Relaxed surfaces of Ti4N3 (Pm-3m)

Miller indices refer to the conventional cell with roughly a = 4.2 Å. A slab's termination, or an adsorbate's site, needn't be the most stable one. Unless it was free, the lattice is the bulk crystal's, which may come from another functional.

A (100) slab (9 N and 12 Ti atoms, net moment 0.1 μB), relaxed in r2SCAN with the first 10 atoms held:
21
Lattice="4.216 0 0 0 4.216 0 0 0 25.24" pbc="T T F"
N 2.108 2.108 5.976
Ti 2.108 0 6.247
Ti 0 2.108 6.247
Ti 0 0 8.235
N 2.108 0 8.234
N 0 2.108 8.234
Ti 2.108 2.108 8.23
Ti 2.108 0 10.316
Ti 0 2.108 10.316
N 2.108 2.108 10.316
Ti 0 0 12.43
N 2.108 0 12.408
N 0 2.108 12.408
Ti 2.108 2.108 12.46
Ti 2.108 0 14.525
Ti 0 2.108 14.525
N 2.108 2.108 14.539
Ti 2.108 2.108 16.512
Ti 0 0 16.609
N 2.108 0 16.728
N 0 2.108 16.728

A (100) slab (9 N and 12 Ti atoms, net moment 0.2 μB), relaxed in r2SCAN with the first 11 atoms held:
21
Lattice="4.216 0 0 0 4.216 0 0 0 25.24" pbc="T T F"
N 2.108 0 6.017
N 0 2.108 6.017
Ti 0 0 6.134
Ti 2.108 2.108 6.23
Ti 2.108 0 8.216
Ti 0 2.108 8.216
N 2.108 2.108 8.209
Ti 0 0 10.316
N 2.108 0 10.316
N 0 2.108 10.316
Ti 2.108 2.108 10.316
Ti 2.108 0 12.448
Ti 0 2.108 12.448
N 2.108 2.108 12.389
Ti 0 0 14.497
N 2.108 0 14.517
N 0 2.108 14.517
Ti 2.108 2.108 14.503
Ti 2.108 0 16.492
Ti 0 2.108 16.492
N 2.108 2.108 16.765

A (100) slab with CO added as an adsorbate (1 C, 36 N, 1 O and 48 Ti atoms, net moment 0.4 μB), relaxed in r2SCAN with the first 44 atoms held:
86
Lattice="8.432 0 0 0 8.432 0 0 0 25.24" pbc="T T F"
N 2.108 0 6.017
N 6.324 0 6.017
N 0 2.108 6.017
N 4.216 2.108 6.017
N 2.108 4.216 6.017
N 6.324 4.216 6.017
N 0 6.324 6.017
N 4.216 6.324 6.017
Ti 0 0 6.134
Ti 4.216 0 6.134
Ti 0 4.216 6.134
Ti 4.216 4.216 6.134
Ti 2.108 2.108 6.23
Ti 6.324 2.108 6.23
Ti 2.108 6.324 6.23
Ti 6.324 6.324 6.23
Ti 2.108 0 8.216
Ti 6.324 0 8.216
Ti 0 2.108 8.216
N 2.108 2.108 8.209
Ti 4.216 2.108 8.216
N 6.324 2.108 8.209
Ti 2.108 4.216 8.216
Ti 6.324 4.216 8.216
Ti 0 6.324 8.216
N 2.108 6.324 8.209
Ti 4.216 6.324 8.216
N 6.324 6.324 8.209
Ti 0 0 10.316
N 2.108 0 10.316
Ti 4.216 0 10.316
N 6.324 0 10.316
N 0 2.108 10.316
Ti 2.108 2.108 10.316
N 4.216 2.108 10.316
Ti 6.324 2.108 10.316
Ti 0 4.216 10.316
N 2.108 4.216 10.316
Ti 4.216 4.216 10.316
N 6.324 4.216 10.316
N 0 6.324 10.316
Ti 2.108 6.324 10.316
N 4.216 6.324 10.316
Ti 6.324 6.324 10.316
N 2.103 2.103 12.392
Ti 4.219 2.095 12.447
N 6.329 2.103 12.392
Ti 2.095 4.219 12.447
Ti 6.336 4.213 12.44
N 2.103 6.329 12.392
Ti 4.213 6.336 12.44
N 6.329 6.329 12.401
Ti 8.431 2.088 12.454
Ti 8.431 6.338 12.453
Ti 2.088 8.431 12.454
Ti 6.338 8.431 12.453
N 2.092 0.007 14.533
N 0.007 2.092 14.533
Ti 2.126 2.126 14.503
N 4.22 2.106 14.516
Ti 6.316 2.103 14.502
N 2.106 4.22 14.516
Ti 4.218 4.218 14.461
N 6.328 4.212 14.511
Ti 8.43 4.225 14.504
Ti 2.103 6.316 14.502
N 4.212 6.328 14.511
Ti 6.317 6.317 14.515
Ti 4.225 8.43 14.504
N 8.431 6.324 14.563
N 6.324 8.431 14.563
Ti 8.399 8.399 14.611
Ti 2.128 0.037 16.522
Ti 0.037 2.128 16.522
Ti 4.236 2.15 16.492
Ti 2.15 4.236 16.492
Ti 6.307 4.193 16.484
Ti 4.193 6.307 16.484
Ti 8.428 6.38 16.594
Ti 6.38 8.428 16.594
N 2.158 2.158 16.745
N 6.222 6.222 16.698
C 0.065 0.065 16.787
N 6.325 2.124 16.755
N 2.124 6.325 16.755
O 7.878 7.878 17.884
